Relaxed structures: amorphous SiO2/HfO2 with an oxide layer of 50% Pr and 50% Sc

Each slab has the added oxide between SiO2 below and HfO2 above. Learned potentials melted, quenched and relaxed it. DFT then relaxed only its middle, for up to 12 steps.

A slab (Hf24O108Pr4Sc4Si24), relaxed in r2SCAN:
164
Lattice="10.5 0 0 0 10.5 0 0 0 29" pbc="T T F"
O 5.556 5.339 5.212
O 2.915 6.08 5.239
O 4.749 7.971 5.333
O 3.831 10.454 5.252
O 6.627 9.704 5.356
O 1.243 9.675 5.487
Si 4.431 6.442 5.718
O 7.293 3.114 5.765
O 9.223 9.119 5.755
Si 5.069 9.499 5.792
O 1.045 4.351 5.873
O 0.517 7.113 5.871
Si 2.395 0.167 6.05
O 1.891 1.73 6.105
Si 1.555 5.878 6.129
O 9.864 2.401 6.176
Si 6.113 4.17 6.211
Si 0.204 8.68 6.263
Si 7.862 9.688 6.433
Si 0.844 2.901 6.609
Si 8.362 2.306 6.742
O 4.822 3.277 6.683
O 8.015 0.734 6.921
O 4.457 6.346 7.332
O 5.171 9.845 7.391
O 6.718 4.893 7.55
O 2.683 10.059 7.537
O 7.599 8.615 7.648
O 1.917 5.953 7.71
O 0.293 8.938 7.87
O 8.348 3.036 8.213
O 0.941 3.118 8.223
Si 4.509 2.993 8.263
Si 3.371 5.82 8.395
Si 4.021 10.445 8.372
O 3.85 1.557 8.462
Si 7.117 3.914 8.793
O 3.652 4.265 8.812
O 5.821 2.993 9.224
Si 7.798 9.13 9.202
O 8.454 0.109 9.438
Si 0.017 8.479 9.43
O 8.945 8.108 9.66
O 3.696 6.624 9.764
O 4.012 9.87 9.843
Si 0.799 3.058 9.876
O 0.716 7.147 10.013
O 6.453 9.044 10.069
O 7.662 4.467 10.161
O 10.215 1.913 10.305
O 0.339 9.824 10.281
O 0.314 4.54 10.352
Si 9.637 0.418 10.57
O 2.205 2.759 10.609
O 6.204 6.423 10.712
Si 5.163 9.521 10.931
Si 0.18 5.992 11.073
Si 4.633 6.682 11.114
Si 7.561 5.65 11.245
O 9.069 6.204 11.363
Pr 4.133 3.168 11.508
O 4.595 8.204 11.73
O 5.491 0.316 11.809
O 8.984 0.098 11.998
O 4.021 5.613 12.181
O 1.085 6.148 12.403
O 7.043 5.108 12.673
Sc 7.219 0.4 12.89
O 7.646 2.263 13.255
O 3.58 2.42 13.482
Sc 2.528 6.308 13.742
O 8.628 6.754 14.018
O 7.197 9.265 14.049
Si 7.492 5.679 14.133
O 2.701 4.59 14.807
Pr 9.283 8.723 14.816
Si 3.235 3.055 14.876
O 7.921 4.403 15.034
O 6.155 6.112 15.024
Hf 8.243 2.357 15.071
O 3.36 7.702 15.094
O 9.464 0.729 15.182
O 6.56 1.035 15.308
O 0.924 6.638 15.31
Pr 5.73 8.4 15.549
O 2.129 2.358 15.829
O 4.657 2.908 15.826
O 1.048 9.765 15.791
O 10.078 3.148 15.996
O 4.233 0.137 16.122
Sc 0.88 4.772 16.141
Si 5.302 1.368 16.201
Hf 0.52 1.212 16.297
Hf 1.839 8.093 16.378
Sc 6.377 4.595 16.461
O 8.05 7.954 16.671
O 7.397 2.813 16.932
O 2.047 4.972 17.683
O 0.181 7.882 17.745
O 5.289 1.472 17.882
O 5.111 5 17.93
O 10.098 5.122 17.887
O 7.641 5.197 17.946
O 5.329 8.836 17.866
O 10.072 1.627 18.033
Hf 8.893 6.875 18.105
Pr 3.54 3.32 18.225
Hf 8.916 3.432 18.161
O 2.52 8.799 18.2
Hf 3.867 10.243 18.163
O 2.276 1.093 18.315
O 7.474 7.127 19.498
O 7.484 3.193 19.584
Hf 1.034 5.126 19.561
Hf 6.175 5.247 19.587
Hf 0.997 8.31 19.608
O 7.295 10.367 19.611
Hf 0.819 1.643 19.653
Hf 6.352 1.59 19.708
Hf 6.219 8.644 19.651
O 2.019 3.353 19.874
O 2.109 6.717 19.909
O 10.036 3.353 19.989
O 10.042 6.833 20.011
O 4.674 10.372 20.026
O 4.973 3.338 20.089
O 5.05 6.838 20.125
O 0.194 10.24 20.05
O 0.783 1.572 21.732
O 6.034 1.572 21.73
O 0.785 5.072 21.734
O 6.035 5.073 21.732
O 0.788 8.566 21.736
O 6.035 8.569 21.732
O 3.507 1.58 21.925
O 8.756 1.571 21.924
O 3.506 5.082 21.927
O 8.757 5.075 21.928
O 3.507 8.577 21.927
O 8.759 8.571 21.927
Hf 4.622 3.33 22.213
Hf 9.872 3.323 22.214
Hf 4.624 6.829 22.216
Hf 9.876 6.823 22.219
Hf 4.622 10.328 22.213
Hf 9.873 10.322 22.214
Hf 2.037 1.578 23.316
Hf 7.284 1.571 23.314
Hf 2.036 5.078 23.32
Hf 7.287 5.072 23.317
Hf 2.039 8.576 23.32
Hf 7.288 8.571 23.317
O 0.741 3.328 23.689
O 3.183 3.329 23.74
O 5.99 3.326 23.688
O 8.432 3.32 23.737
O 0.745 6.823 23.695
O 3.188 6.83 23.747
O 5.995 6.823 23.69
O 8.437 6.823 23.744
O 0.741 10.328 23.689
O 3.183 10.329 23.738
O 5.989 10.326 23.688
O 8.432 10.322 23.738

A slab (Hf24O108Pr4Sc4Si24), relaxed in r2SCAN:
164
Lattice="10.5 0 0 0 10.5 0 0 0 29" pbc="T T F"
O 7.792 6.409 5.384
O 9.318 0.576 5.497
O 6.5 4.325 5.537
O 5.131 6.697 5.492
O 0.735 9.336 5.521
O 4.4 3.028 5.574
O 9.634 3.344 5.668
O 7.236 1.981 5.822
O 1.735 3.892 5.759
O 2.828 7.731 5.781
O 10.344 5.91 5.875
Si 6.416 5.857 5.958
Si 5.953 2.95 6.139
O 9.013 8.357 6.137
Si 8.843 1.992 6.157
Si 9.833 9.723 6.234
Si 0.259 4.372 6.278
Si 9.035 6.769 6.339
Si 2.049 9.017 6.379
Si 3.193 3.701 6.487
O 2.794 10.474 6.486
Si 3.943 6.858 6.594
O 3.531 5.275 6.968
O 3.059 2.506 7.609
O 6.294 5.914 7.588
O 9.304 1.963 7.726
O 5.747 2.725 7.728
Si 2.815 0.906 7.839
O 4.352 7.884 7.831
O 9.842 10.011 7.834
O 0.318 4.396 7.905
O 8.743 6.346 7.912
O 1.593 8.544 7.861
O 1.346 0.961 8.53
Si 10.226 0.905 8.56
O 3.918 0.04 8.724
Si 7.461 5.685 8.69
O 7.516 4.09 9.007
Si 4.155 8.933 9.066
Si 6.268 3.085 9.203
O 0.928 6.496 9.323
Si 0.635 4.884 9.427
Si 1.467 7.983 9.361
O 5.048 3.759 9.939
O 2.978 8.197 9.933
O 7.183 6.533 10.034
O 5.441 9.047 10.029
O 9.724 0.987 10.071
O 6.756 1.824 10.116
O 2.038 4.363 10.116
O 0.539 8.828 10.386
O 10.078 4.414 10.514
Sc 3.838 4.883 10.796
O 5.015 6.228 11.539
Si 6.55 6.597 11.53
Si 5.444 9.308 11.625
Si 9.71 0.803 11.662
Si 6.867 1.621 11.708
Si 10.476 8.582 11.885
O 9.718 7.185 12.021
O 9.322 9.752 12.044
O 6.384 0.101 12.085
O 6.518 8.152 12.148
O 8.424 1.669 12.215
O 0.658 1.197 12.262
Pr 0.91 3.62 12.252
O 4.014 9.481 12.286
O 5.911 2.629 12.54
O 3.495 3.92 12.523
O 7.546 5.787 12.53
O 1.095 8.79 13.03
Si 9.039 6.162 13.095
Sc 2.416 10.393 13.077
Si 4.479 2.874 13.263
O 9.965 4.927 13.413
O 3.554 1.544 13.47
Pr 7.59 9.39 14.047
O 8.711 7.088 14.46
O 1.406 2.852 14.659
O 4.686 3.123 14.866
O 9.613 10.095 14.878
O 5.527 8.841 15.139
O 2.323 10.487 15.095
O 9.346 2.616 15.345
O 5.639 5.861 15.262
Hf 2.984 1.924 15.537
Pr 0.766 8.589 15.535
O 2.551 6.885 15.636
O 7.329 0.476 15.716
Si 0.253 3.289 15.744
Sc 7.522 6.089 15.87
Hf 4.452 7.389 15.925
O 0.398 4.851 16.047
Hf 9.165 0.883 16.324
Sc 5.041 4.356 16.482
O 3.023 3.824 16.694
O 7.035 4.5 17.006
O 0.612 2.278 17.069
O 7.163 7.502 17.135
O 4.152 1.515 17.229
Hf 2.001 5.48 17.157
O 0.118 10.035 17.24
Pr 5.749 10.204 17.155
O 4.054 8.59 17.535
O 4.34 6.029 17.569
O 0.584 7.251 17.657
O 7.981 2.095 17.957
O 7.798 9.797 18.423
O 0.573 4.564 18.562
Hf 7.731 4.046 18.807
O 8.647 5.937 19.038
Hf 7.725 7.821 19.009
O 2.096 0.801 19.098
Hf 0.685 2.577 19.126
Hf 0.691 9.789 19.065
Hf 3.895 1.711 19.25
O 2.353 6.125 19.169
Hf 3.904 7.416 19.158
O 5.703 0.747 19.402
Hf 0.27 6.389 19.377
O 9.89 0.757 19.509
Hf 7.791 0.953 19.523
O 6.056 3.524 19.678
O 5.866 8.135 19.691
O 9.656 8.38 19.738
O 2.56 3.196 19.752
O 9.337 3.274 19.828
O 2.363 8.663 19.76
O 0.682 2.008 21.382
O 4.179 2.009 21.382
O 7.68 2.01 21.384
O 0.682 7.26 21.374
O 4.183 7.261 21.374
O 7.684 7.26 21.375
O 0.682 4.535 21.572
O 4.179 4.535 21.569
O 7.681 4.537 21.571
O 0.682 9.787 21.572
O 4.187 9.788 21.571
O 7.685 9.789 21.568
Hf 2.43 3.418 21.864
Hf 5.93 3.421 21.861
Hf 9.43 3.42 21.863
Hf 2.434 8.672 21.854
Hf 5.935 8.672 21.855
Hf 9.432 8.671 21.857
Hf 0.683 0.755 22.965
Hf 4.185 0.755 22.965
Hf 7.684 0.756 22.965
Hf 0.683 6.008 22.959
Hf 4.181 6.008 22.957
Hf 7.682 6.008 22.959
O 2.43 2.048 23.34
O 5.927 2.053 23.338
O 9.434 2.05 23.338
O 2.431 7.3 23.327
O 5.932 7.303 23.329
O 9.435 7.301 23.331
O 2.433 4.858 23.389
O 5.93 4.862 23.383
O 9.431 4.86 23.386
O 2.435 10.106 23.384
O 5.937 10.109 23.387
O 9.43 10.107 23.39

A slab (Hf24O108Pr4Sc4Si24), relaxed in r2SCAN:
164
Lattice="10.5 0 0 0 10.5 0 0 0 29" pbc="T T F"
O 3.676 7.601 5.19
O 3.082 10.198 5.323
O 5.307 5.463 5.405
O 2.122 2.226 5.486
O 2.661 4.949 5.48
O 0.123 4.007 5.681
O 5.762 9.239 5.696
Si 3.829 6.07 5.787
O 0.396 0.261 5.914
O 7.866 4.524 5.939
O 7.292 7.121 5.93
Si 4.127 9.036 5.869
O 8.884 2.026 6.039
Si 1.704 3.715 6.043
O 8.358 9.813 5.993
Si 1.979 0.696 6.062
Si 6.698 5.622 6.286
Si 9.169 3.607 6.364
Si 7.172 8.71 6.362
Si 9.377 0.523 6.492
O 3.804 6.419 7.37
O 4.008 9.13 7.485
O 1.901 3.538 7.645
O 2.336 0.606 7.657
O 6.119 5.39 7.837
O 9.402 3.874 7.949
O 7.287 8.563 7.996
O 9.405 0.626 8.119
O 8.967 6.445 8.233
Si 3.455 10.267 8.481
Si 4.685 5.792 8.561
Si 9.754 5.168 8.854
O 0.86 5.498 8.906
Si 8.414 7.812 8.907
O 4.608 0.813 9.004
Si 2.058 4.336 9.052
O 3.633 4.721 9.19
Si 9.826 0.088 9.545
O 9.516 8.916 9.578
O 0.865 0.368 9.707
O 5.077 6.737 9.763
O 2.916 9.528 9.85
O 6.978 0.982 9.951
O 5.718 9.219 9.952
Si 5.54 0.284 10.232
O 9.169 4.903 10.301
O 7.607 7.465 10.294
O 1.799 3.49 10.437
Si 5.989 7.778 10.585
O 9.279 0.949 10.828
Si 1.877 10.309 10.835
Si 7.78 1.539 11.221
O 7.572 3.139 11.246
O 2.624 1.126 11.43
O 5.197 0.596 11.748
Si 8.546 4.366 11.684
O 0.389 6.434 11.749
Si 2.4 2.679 11.758
Sc 10.08 8.043 11.862
O 0.993 9.484 11.896
O 5.579 7.739 12.1
O 3.563 3.659 12.39
O 7.741 5.599 12.381
O 9.629 3.82 12.707
O 7.733 1.001 12.759
Sc 1.144 5.034 12.867
O 1.344 2.776 12.957
O 2.724 6.26 13.508
Sc 5.783 0.668 13.631
Pr 9.968 1.61 13.616
Sc 4.632 6.886 13.589
O 8.95 7.706 13.568
Si 7.938 6.429 13.746
Si 4.248 3.683 13.912
O 5.339 4.902 13.963
O 4.894 2.248 14.12
O 6.628 7.144 14.388
O 4.596 9.768 14.528
O 0.443 5.259 14.667
O 1.891 10.16 14.939
O 8.19 5.412 15.039
O 9.857 10.293 15.208
O 3.303 3.905 15.264
O 7.124 0.659 15.515
Pr 7.902 8.966 15.56
Si 3.432 10.108 15.576
O 9.336 2.647 15.653
O 4.481 6.678 15.669
Pr 2.191 6.381 15.761
Si 0.674 9.723 15.937
Hf 6.026 5.54 15.954
Hf 9.745 4.551 16.068
O 0.362 8.109 16.221
O 6.074 3.262 16.299
O 3.593 0.975 16.444
O 3.19 8.795 16.547
Hf 7.596 2.165 16.731
O 7.024 7.079 16.934
Hf 3.998 2.9 16.985
O 0.717 5.186 17.311
O 0.943 10.147 17.505
O 8.39 4.177 17.616
O 4.819 4.837 17.621
O 8.662 9.202 17.932
O 5.485 9.441 18.03
O 2.286 3.254 18.089
Hf 0.118 8.196 18.326
Hf 3.666 8.418 18.415
O 7.261 1.204 18.52
O 1.978 7.158 18.63
Hf 6.96 7.987 18.66
O 4.497 1.932 18.778
O 9.451 6.749 18.794
O 10.062 1.638 19.134
Hf 1.702 4.968 19.097
O 4.951 7.139 19.058
Pr 1.767 1.158 19.205
Hf 5.476 0.407 19.419
Hf 8.66 5.016 19.442
Hf 8.868 0.208 19.472
Hf 5.357 5.192 19.53
O 7.127 6.376 19.743
O 3.552 9.829 19.812
O 10.489 9.436 19.932
O 6.947 3.969 20.008
O 0.055 4.328 19.974
O 3.499 4.534 20.028
O 7.075 9.571 20.062
O 1.778 0.261 21.63
O 5.278 0.264 21.624
O 8.769 0.263 21.627
O 1.78 5.513 21.634
O 5.282 5.516 21.636
O 8.771 5.514 21.638
O 1.782 2.984 21.823
O 5.279 2.987 21.828
O 8.777 2.988 21.826
O 1.781 8.234 21.826
O 5.284 8.234 21.829
O 8.78 8.234 21.826
Hf 0.031 4.101 22.115
Hf 3.531 4.101 22.117
Hf 7.029 4.104 22.12
Hf 0.03 9.349 22.111
Hf 3.533 9.348 22.11
Hf 7.03 9.35 22.11
Hf 1.78 1.511 23.213
Hf 5.279 1.51 23.213
Hf 8.777 1.513 23.212
Hf 1.781 6.764 23.218
Hf 5.282 6.763 23.223
Hf 8.78 6.764 23.222
O 0.023 0.216 23.583
O 3.532 0.214 23.583
O 7.025 0.217 23.584
O 0.031 2.657 23.635
O 3.528 2.656 23.642
O 7.028 2.659 23.642
O 0.032 5.467 23.59
O 3.531 5.466 23.592
O 7.028 5.467 23.6
O 0.031 7.91 23.64
O 3.531 7.909 23.64
O 7.033 7.912 23.644

A slab (Hf24O108Pr4Sc4Si24), relaxed in r2SCAN:
164
Lattice="10.5 0 0 0 10.5 0 0 0 29" pbc="T T F"
O 2.317 4.683 5.147
O 4.77 3.497 5.34
O 10.159 4.002 5.309
O 4.715 6.122 5.418
O 7.372 3.883 5.699
Si 3.841 4.795 5.739
O 1.594 2.268 5.921
Si 1.159 3.825 5.936
O 6.919 7.622 5.951
O 6.469 1.469 6.173
Si 6.066 3.047 6.224
O 2.811 0.039 6.293
Si 8.874 3.632 6.261
O 8.157 9.908 6.294
Si 5.41 7.195 6.428
O 4.389 8.449 6.496
O 8.982 2.022 6.554
O 9.612 7.793 6.708
Si 8.081 8.376 6.835
Si 7.846 0.887 6.85
Si 2.26 1.358 7.07
Si 3.17 9.232 7.187
O 3.602 4.779 7.339
O 1.856 8.238 7.353
O 1.033 4.197 7.522
O 8.996 4.578 7.584
O 5.712 3.369 7.795
Si 0.318 7.854 7.829
O 3.384 2.216 7.882
O 5.585 6.609 7.943
O 1.217 0.791 8.172
Si 4.162 3.597 8.281
O 7.768 0.681 8.436
Si 10.361 4.846 8.436
O 7.567 8.204 8.395
O 0.245 6.421 8.602
O 3.718 9.927 8.563
O 10.392 9.069 8.805
Si 6.306 7.393 9.154
Si 0.478 0.035 9.385
O 5.655 0.846 9.832
O 10.151 3.977 9.796
O 4.251 4.109 9.784
Si 4.742 10.01 9.809
Si 7.276 1.004 9.918
O 5.567 8.635 9.866
O 10.06 1.248 9.989
O 7.836 2.497 10.274
O 6.108 6.202 10.283
Si 9.457 2.677 10.505
O 1.472 10.178 10.61
Si 4.836 5.253 10.79
O 7.872 10.422 10.949
O 3.504 6.143 11.151
O 3.98 10.026 11.244
Si 2.53 0.153 11.731
O 1.228 7.144 12.013
O 2.594 1.71 12.067
O 9.64 2.908 12.098
O 5.314 4.458 12.094
Si 2.448 6.101 12.424
O 9.474 8.89 12.374
Si 8.193 9.955 12.48
Si 10.443 7.659 12.902
O 1.985 4.651 13.013
O 6.848 9.394 13.11
O 2.411 9.809 13.099
O 8.639 0.834 13.308
O 9.64 6.333 13.301
Pr 4.726 8.622 13.446
Si 8.879 2.432 13.473
O 3.326 6.737 13.636
Sc 2.628 2.838 13.664
O 6.179 6.612 13.742
O 7.689 3.565 13.815
Hf 5.918 4.62 13.93
O 0.565 8.241 14.33
O 4.383 3.37 14.565
O 9.922 2.795 14.677
Sc 9.654 4.945 14.68
Hf 1.786 9.866 15.008
O 2.097 1.426 15.178
O 6.577 1.008 15.449
Sc 6.866 7.105 15.545
O 3.191 8.728 15.509
O 8.23 9.052 15.482
O 8.601 6.212 15.773
O 5.762 8.921 15.796
O 5.597 5.512 15.921
Pr 2.913 6.223 15.874
Sc 9.771 7.913 15.894
Si 6.998 10.042 15.886
O 0.632 5.257 16.013
O 0.332 9.696 16.455
Pr 4.983 2.27 16.669
Pr 0.246 2.062 16.868
O 3.801 4.327 17.467
O 7.092 10.129 17.559
O 4.438 0.194 17.746
O 4.219 7.219 17.677
O 9.289 3.726 17.806
O 1.645 6.942 17.751
O 6.802 7.219 17.782
O 6.448 3.736 17.873
O 9.687 7.62 17.906
Hf 5.465 5.52 18.049
Hf 5.374 8.889 18.024
Hf 0.216 5.373 18.118
O 1.309 3.609 18.251
O 1.558 0.59 18.359
O 9.49 0.74 18.411
Hf 0.144 9.508 18.483
Hf 7.906 3.853 19.235
Hf 3.176 0.271 19.346
Hf 2.944 3.971 19.307
Hf 2.839 7.238 19.342
Hf 8.174 7.319 19.344
Hf 7.866 0.186 19.371
O 3.731 2.168 19.493
O 9.222 5.591 19.496
O 4.037 8.915 19.567
O 4.104 5.609 19.667
O 7.104 2.006 19.825
O 6.747 5.543 19.77
O 1.509 8.922 19.835
O 6.618 8.994 19.784
O 9.152 9.107 19.813
O 1.481 5.559 19.854
O 2.642 0.273 21.478
O 7.893 0.266 21.486
O 2.64 3.774 21.482
O 7.891 3.771 21.485
O 2.635 7.282 21.48
O 7.887 7.27 21.484
O 0.116 0.274 21.673
O 5.367 0.272 21.679
O 0.115 3.774 21.674
O 5.367 3.773 21.679
O 0.111 7.275 21.674
O 5.362 7.273 21.676
Hf 1.232 2.024 21.963
Hf 6.482 2.022 21.972
Hf 1.229 5.526 21.965
Hf 6.479 5.524 21.97
Hf 1.231 9.024 21.962
Hf 6.481 9.022 21.969
Hf 3.895 0.271 23.064
Hf 9.15 0.27 23.065
Hf 3.895 3.772 23.066
Hf 9.147 3.771 23.067
Hf 3.892 7.274 23.064
Hf 9.145 7.272 23.066
O 2.603 2.025 23.435
O 7.856 2.024 23.441
O 2.6 5.528 23.436
O 7.853 5.524 23.44
O 2.602 9.029 23.436
O 7.853 9.022 23.442
O 5.044 2.022 23.492
O 10.296 2.021 23.487
O 5.04 5.523 23.492
O 10.294 5.523 23.489
O 5.043 9.02 23.492
O 10.296 9.023 23.489

A slab (Hf24O108Pr4Sc4Si24), relaxed in r2SCAN:
164
Lattice="10.5 0 0 0 10.5 0 0 0 29" pbc="T T F"
O 1.498 8.148 5.14
O 9.318 9.075 5.242
O 4.139 8.991 5.269
O 6.758 9.815 5.509
O 3.448 6.298 5.56
Si 2.994 7.885 5.743
Si 0.307 8.926 5.931
O 0.81 10.486 6.034
Si 5.265 9.789 6.196
Si 8.231 9.89 6.168
O 5.073 0.924 6.37
O 8.931 0.849 6.559
O 4.364 3.748 6.6
O 0.397 2.699 6.812
Si 3.603 5.219 6.82
Si 0.012 1.104 6.922
Si 4.455 2.186 7.207
O 2.082 4.79 7.251
O 10.45 8.149 7.349
O 2.952 1.601 7.405
O 2.825 8.132 7.35
O 5.263 8.869 7.573
O 8.076 9.159 7.601
Si 1.056 3.74 7.921
O 4.382 6.175 7.928
O 8.307 6.559 8.02
Si 4.171 7.804 8.209
Si 9.045 8.014 8.179
O 0.596 0.721 8.421
O 5.297 2.321 8.606
Si 2.056 1.378 8.739
O 6.665 4.502 8.721
O 10.365 4.466 8.727
O 1.808 2.927 9.141
Si 7.536 5.771 9.202
Si 5.842 3.45 9.6
O 6.498 6.795 9.838
O 4.354 8.143 9.77
O 9.185 8.44 9.761
O 2.69 0.454 9.909
O 4.666 4.314 10.316
Si 9.87 4.37 10.316
O 8.544 5.319 10.358
O 8.501 0.498 10.501
Si 5.748 7.966 10.595
O 6.723 2.664 10.69
O 9.34 2.877 10.743
O 6.815 9.154 10.842
Si 8.431 9.421 10.825
Si 8.114 1.922 11.193
O 0.394 4.891 11.393
Si 2.5 10.403 11.439
Si 4.12 4.757 11.758
O 0.909 10.219 11.806
O 3.259 9.094 11.895
O 3.147 6.003 12.028
O 5.37 7.449 12.068
O 3.1 3.596 12.2
O 9.12 9.12 12.316
O 3.146 1.015 12.401
O 7.728 1.715 12.748
O 5.513 4.915 12.716
Si 0.189 9.233 12.876
Sc 3.224 7.617 13.147
O 1.03 7.837 13.146
Si 3.029 2.348 13.231
Si 5.914 6.477 13.266
Pr 1.198 4.973 13.437
Sc 6.427 2.917 13.708
O 7.399 6.7 13.722
O 1.585 2.587 13.912
O 4.409 2.554 14.049
O 4.826 6.989 14.335
O 0.162 9.707 14.44
O 7.821 3.589 14.851
O 10.3 6.092 14.943
O 2.435 6.596 14.975
Pr 7.608 9.603 15.092
Hf 0.767 7.73 15.382
O 8.826 0.937 15.575
O 6.409 1.837 15.608
O 3.301 0.981 15.719
O 5.318 4.543 15.688
Pr 8.139 5.749 15.74
Pr 0.741 1.464 15.774
O 5.29 9.555 15.83
Si 8.038 2.326 16.028
O 2.536 9.042 16.104
Hf 4.492 2.8 16.16
Sc 4.373 6.219 16.174
O 9.205 8.249 16.173
Si 3.817 10.068 16.206
O 9.534 3.186 16.362
O 2.576 3.395 16.352
O 6.448 7.207 16.652
O 0.789 7.544 17.641
O 7.806 2.13 17.785
Sc 5.847 8.59 17.834
O 3.852 5.074 17.937
O 4.014 7.578 17.87
O 7.685 9.759 17.89
O 3.946 10.144 17.901
O 0.741 2.257 18.036
O 8.005 4.946 17.96
O 0.64 10.113 17.961
O 0.654 4.788 18.143
Hf 9.527 8.814 18.083
O 4.342 2.373 18.191
Hf 2.353 8.725 18.306
Hf 9.468 3.524 18.361
Hf 2.415 3.608 18.36
O 9.262 7.287 19.312
Hf 7.782 0.769 19.362
Hf 4.023 0.94 19.531
Hf 0.611 6.188 19.521
Hf 4.191 6.201 19.521
O 6.045 7.401 19.478
Hf 0.657 0.968 19.573
Hf 7.512 5.991 19.573
O 9.384 2.06 19.804
O 2.316 7.364 19.769
O 5.904 0.12 19.882
O 2.383 2.118 19.864
O 9.39 10.046 19.906
O 2.412 4.881 20.049
O 5.848 4.899 20.045
O 2.395 10.074 19.95
O 9.413 4.855 20.077
O 0.646 0.788 21.668
O 4.131 0.78 21.662
O 7.651 0.782 21.667
O 0.647 6.037 21.663
O 4.147 6.033 21.666
O 7.629 6.036 21.668
O 4.14 3.504 21.849
O 0.641 3.514 21.865
O 7.635 3.51 21.855
O 0.646 8.76 21.855
O 4.144 8.756 21.857
O 7.647 8.76 21.865
Hf 2.394 4.627 22.146
Hf 9.388 4.625 22.148
Hf 2.394 9.878 22.148
Hf 5.893 9.871 22.146
Hf 5.886 4.629 22.15
Hf 9.397 9.879 22.154
Hf 4.138 2.04 23.244
Hf 7.638 2.043 23.246
Hf 0.646 7.293 23.245
Hf 4.143 7.289 23.25
Hf 0.642 2.041 23.251
Hf 7.642 7.289 23.252
O 2.39 0.749 23.623
O 5.888 0.749 23.61
O 9.396 0.751 23.625
O 2.395 6 23.617
O 5.888 5.997 23.628
O 9.391 6 23.614
O 2.395 3.192 23.674
O 5.885 3.19 23.674
O 9.384 3.19 23.673
O 2.393 8.442 23.676
O 5.892 8.439 23.677
O 9.398 8.44 23.677

A slab (Hf24O108Pr4Sc4Si24), relaxed in r2SCAN:
164
Lattice="10.5 0 0 0 10.5 0 0 0 29" pbc="T T F"
O 9.98 6.447 5.218
O 8.835 9.25 5.239
O 8.344 1.584 5.646
O 1.002 4.284 5.564
Si 9.176 7.733 5.857
O 4.013 0.08 6.02
O 3.7 4.014 5.982
O 8.813 4.104 5.96
O 7.734 7.048 6.049
O 5.351 8.254 6.013
O 2.123 1.965 6.085
Si 10.143 5.045 6.059
Si 8.335 0.041 6.168
O 6.27 3.27 6.23
Si 2.203 3.553 6.39
O 1.362 9.98 6.444
Si 7.845 2.907 6.481
O 6.756 10.362 6.507
O 5.545 5.747 6.6
Si 5.262 9.753 6.636
Si 2.582 0.539 6.672
Si 6.294 7.138 6.73
Si 5.084 4.227 6.798
O 10.095 8.07 7.153
O 9.394 0.018 7.423
Si 0.196 9.522 7.509
O 10.331 5.324 7.661
O 1.98 3.914 7.978
O 7.871 2.614 8.096
O 4.989 9.603 8.223
O 2.798 0.661 8.272
O 6.611 7.559 8.277
O 4.756 4.007 8.368
Si 0.583 4.335 8.708
O 10.26 2.956 8.88
O 0.914 9.46 8.958
Si 6.056 8.779 9.166
Si 8.768 2.747 9.444
Si 2.187 10.262 9.486
O 7.09 9.852 9.791
Si 4.828 4.018 10.003
O 0.764 5.084 10.118
O 2.917 8.933 10.055
O 8.68 1.363 10.32
O 4.606 2.384 10.26
O 8.525 3.996 10.368
O 5.34 8.025 10.392
O 1.887 0.812 10.669
O 3.614 4.954 10.702
O 6.065 4.599 10.812
Si 7.637 0.334 10.961
Si 4.069 8.658 11.122
Si 4.807 1.295 11.429
O 4.43 10.211 11.497
Sc 7.768 5.26 11.632
O 8.017 7.243 11.576
O 6.419 1.199 11.675
Si 0.686 4.647 11.671
O 1.228 3.111 11.774
Si 1.93 1.692 12.001
Si 3.398 5.797 12.071
O 3.62 7.45 12.148
O 8.399 9.888 12.081
O 1.813 5.614 12.446
O 3.587 1.887 12.453
O 9.84 5.045 12.453
Si 7.902 8.4 12.642
O 6.349 8.558 13.21
O 1.368 0.913 13.281
O 4.207 5.227 13.372
O 6.87 5.483 13.69
O 8.748 8.099 14.043
Si 5.498 4.859 14.312
O 4.272 9.91 14.28
O 6.927 0.333 14.372
Si 5.873 9.61 14.421
Pr 0.18 6.084 14.472
Pr 10.422 10.055 14.49
O 5.558 3.279 14.661
O 0.781 3.797 14.724
O 1.277 8.362 14.653
Pr 3.373 1.592 14.831
Sc 7.203 6.958 15.229
Pr 3.398 7.866 15.432
Sc 6.874 1.876 15.545
O 5.341 5.806 15.688
O 6.022 8.627 15.729
O 8.747 5.881 15.884
O 1.986 6.064 15.945
O 1.424 0.996 15.979
O 8.941 1.396 15.966
Sc 0.127 2.699 16.022
O 5.196 1.032 16.102
O 0.045 4.338 17.523
O 3.373 9.678 17.539
O 6.997 4.268 17.583
O 10.489 9.747 17.577
O 3.535 4.454 17.689
O 7.019 6.886 17.652
O 3.649 7.013 17.703
O 6.992 1.412 17.787
O 3.368 1.752 17.785
Hf 1.806 5.68 17.845
O 10.484 6.901 17.798
Hf 8.911 0.596 17.936
Hf 5.276 5.528 17.899
Hf 8.777 5.612 17.869
Hf 1.714 0.426 18.012
Hf 5.002 0.511 17.966
O 0.062 1.783 17.969
O 8.473 9.381 18.975
O 5.396 9.345 19.094
Hf 7.001 3.005 19.222
Hf 3.478 8.294 19.214
Hf 10.454 8.304 19.163
Hf 3.472 3.123 19.279
Hf 6.968 8.071 19.289
Hf 0.042 3.197 19.36
O 8.745 4.177 19.42
O 1.709 9.418 19.44
O 1.751 4.245 19.482
O 5.3 4.157 19.459
O 1.819 6.939 19.622
O 8.74 1.637 19.704
O 1.778 1.667 19.748
O 5.204 1.652 19.681
O 5.258 6.826 19.688
O 8.739 6.901 19.695
O 3.495 2.796 21.363
O 7 2.801 21.365
O 10.497 2.798 21.359
O 0.001 8.047 21.372
O 3.51 8.05 21.37
O 7.006 8.052 21.375
O 0.002 0.273 21.554
O 3.501 0.274 21.56
O 7.002 0.277 21.566
O 0.002 5.526 21.558
O 3.501 5.527 21.558
O 7.001 5.527 21.565
Hf 1.75 1.391 21.844
Hf 8.753 1.392 21.848
Hf 5.25 1.392 21.851
Hf 1.752 6.643 21.852
Hf 5.253 6.644 21.857
Hf 8.753 6.646 21.858
Hf -0.001 4.056 22.942
Hf 3.498 4.056 22.944
Hf 7 4.057 22.949
Hf 0.004 9.31 22.95
Hf 3.503 9.308 22.952
Hf 7.003 9.31 22.956
O 1.748 2.767 23.313
O 5.249 2.767 23.318
O 8.75 2.768 23.316
O 1.755 8.018 23.321
O 5.253 8.02 23.326
O 8.753 8.019 23.329
O 1.75 5.206 23.373
O 5.247 5.206 23.38
O 8.752 5.207 23.378
O 1.75 10.46 23.375
O 5.25 10.46 23.38
O 8.757 10.461 23.377
